Relaxed surfaces of BiTeY4O4 (P4/mmm)

Miller indices refer to the conventional cell with roughly a = 3.9 Å, c = 12.8 Å. A slab's termination, or an adsorbate's site, needn't be the most stable one. Unless it was free, the lattice is the bulk crystal's, which may come from another functional.

A (001) slab (2 Bi, 8 O, 2 Te and 8 Y atoms), relaxed in r2SCAN:
20
Lattice="5.5109 0 0 0 5.5109 0 0 0 28.2753" pbc="T T F"
Te 2.755 0 7.835
Y 0 0 9.695
Y 2.755 2.755 9.695
O 1.349 1.406 10.782
O 4.162 1.406 10.782
O 1.349 4.104 10.782
O 4.162 4.104 10.782
Y 2.755 0 11.806
Y 0 2.755 11.925
Bi 0 0 14.138
Bi 2.755 2.755 14.138
Y 2.755 0 16.351
Y 0 2.755 16.469
O 1.406 1.349 17.493
O 4.104 1.349 17.493
O 1.406 4.162 17.493
O 4.104 4.162 17.493
Y 0 0 18.58
Y 2.755 2.755 18.58
Te 0 2.755 20.441

A (102) slab (8 Bi, 32 O, 8 Te and 32 Y atoms), relaxed in r2SCAN:
80
Lattice="7.7935 0 0 0 15.136 0 0 0 28.7809" pbc="T T F"
O 3.897 6.929 7.697
O 0 7.093 7.698
Bi 3.897 10.627 8.21
Y 1.991 7.891 8.254
Y 5.802 7.891 8.254
Y 3.897 5.133 8.991
Y 0 5.197 8.98
Te 1.939 2.628 9.339
Te 5.855 2.628 9.339
O 1.946 14.191 9.367
O 5.848 14.191 9.367
O 1.948 6.119 9.459
O 5.845 6.119 9.459
Y 0 15.046 9.925
Y 3.897 15.055 9.891
Y 1.989 12.25 10.406
Y 5.804 12.25 10.406
Bi 0 9.228 10.814
Bi 3.897 9.134 10.929
O 0 13.097 10.964
O 3.897 13.17 11.039
O 0 5.249 11.159
O 3.897 5.244 11.168
Y 1.945 6.158 11.72
Y 5.849 6.158 11.72
Y 0 3.272 12.21
Y 3.897 3.27 12.211
Te 1.94 0.577 12.718
Te 5.854 0.577 12.718
O 1.956 12.066 12.655
O 5.838 12.066 12.655
O 1.949 4.211 12.797
O 5.845 4.211 12.797
Y 0 12.977 13.211
Y 3.897 12.996 13.267
Y 1.944 10.113 13.753
Y 5.85 10.113 13.753
Bi 3.897 7.155 14.338
O 0 11.038 14.321
O 3.897 11.033 14.324
Bi 0 7.066 14.443
O 0 3.187 14.456
O 3.897 3.182 14.46
Y 1.953 4.107 15.028
Y 5.841 4.107 15.028
Y 0 1.225 15.513
Y 3.897 1.244 15.569
O 1.948 10.009 15.983
O 5.846 10.009 15.983
O 1.941 2.154 16.126
O 5.853 2.154 16.126
Te 1.957 13.643 16.062
Te 5.837 13.643 16.062
Y 3.897 10.948 16.571
Y 0 10.951 16.57
Y 1.952 8.063 17.061
Y 5.841 8.063 17.061
O 0 8.977 17.613
O 3.897 8.971 17.622
O 0 1.05 17.742
O 3.897 1.123 17.817
Bi 0 5.086 17.852
Bi 3.897 4.992 17.967
Y 1.907 1.97 18.375
Y 5.886 1.97 18.375
Y 0 14.301 18.89
Y 3.897 14.31 18.855
O 1.948 8.102 19.322
O 5.845 8.102 19.322
O 1.951 0.029 19.414
O 5.843 0.029 19.414
Te 1.958 11.593 19.442
Te 5.835 11.593 19.442
Y 3.897 9.023 19.801
Y 0 9.088 19.79
Y 1.905 6.329 20.527
Y 5.888 6.329 20.527
Bi 0 3.593 20.571
O 3.897 7.128 21.082
O 0 7.292 21.084

A (103) slab (4 Bi, 16 O, 4 Te and 16 Y atoms), relaxed in r2SCAN:
40
Lattice="3.8968 0 0 0 17.4649 0 0 0 25.5872" pbc="T T F"
O 0 5.76 7.633
O 1.948 14.622 7.799
Te 1.948 0.941 8.33
Y 1.948 6.544 8.329
Y 0 3.653 8.416
Y 0 15.426 8.476
Bi 0 9.504 8.601
Y 1.948 12.543 8.655
O 1.948 4.487 9.065
O 0 13.367 9.275
O 0 3.239 10.538
O 1.948 12.15 10.794
Y 0 1.1 11.154
Y 1.948 4.023 11.277
Te 1.948 15.732 11.263
Bi 0 6.878 11.51
Y 1.948 10.011 11.486
Y 0 12.932 11.518
O 1.948 1.914 11.932
O 0 10.85 12.24
O 0 0.604 13.347
O 1.948 9.54 13.655
Y 1.948 1.443 14.101
Bi 0 4.576 14.077
Y 0 15.987 14.069
Y 1.948 7.431 14.31
Te 1.948 13.187 14.324
Y 0 10.355 14.434
O 1.948 16.77 14.793
O 0 8.216 15.05
O 0 15.553 16.312
O 1.948 6.968 16.522
Y 1.948 16.376 16.932
Bi 0 1.95 16.986
Y 0 13.493 17.111
Y 0 7.802 17.172
Y 1.948 4.91 17.258
Te 1.948 10.514 17.257
O 1.948 14.298 17.789
O 0 5.694 17.954
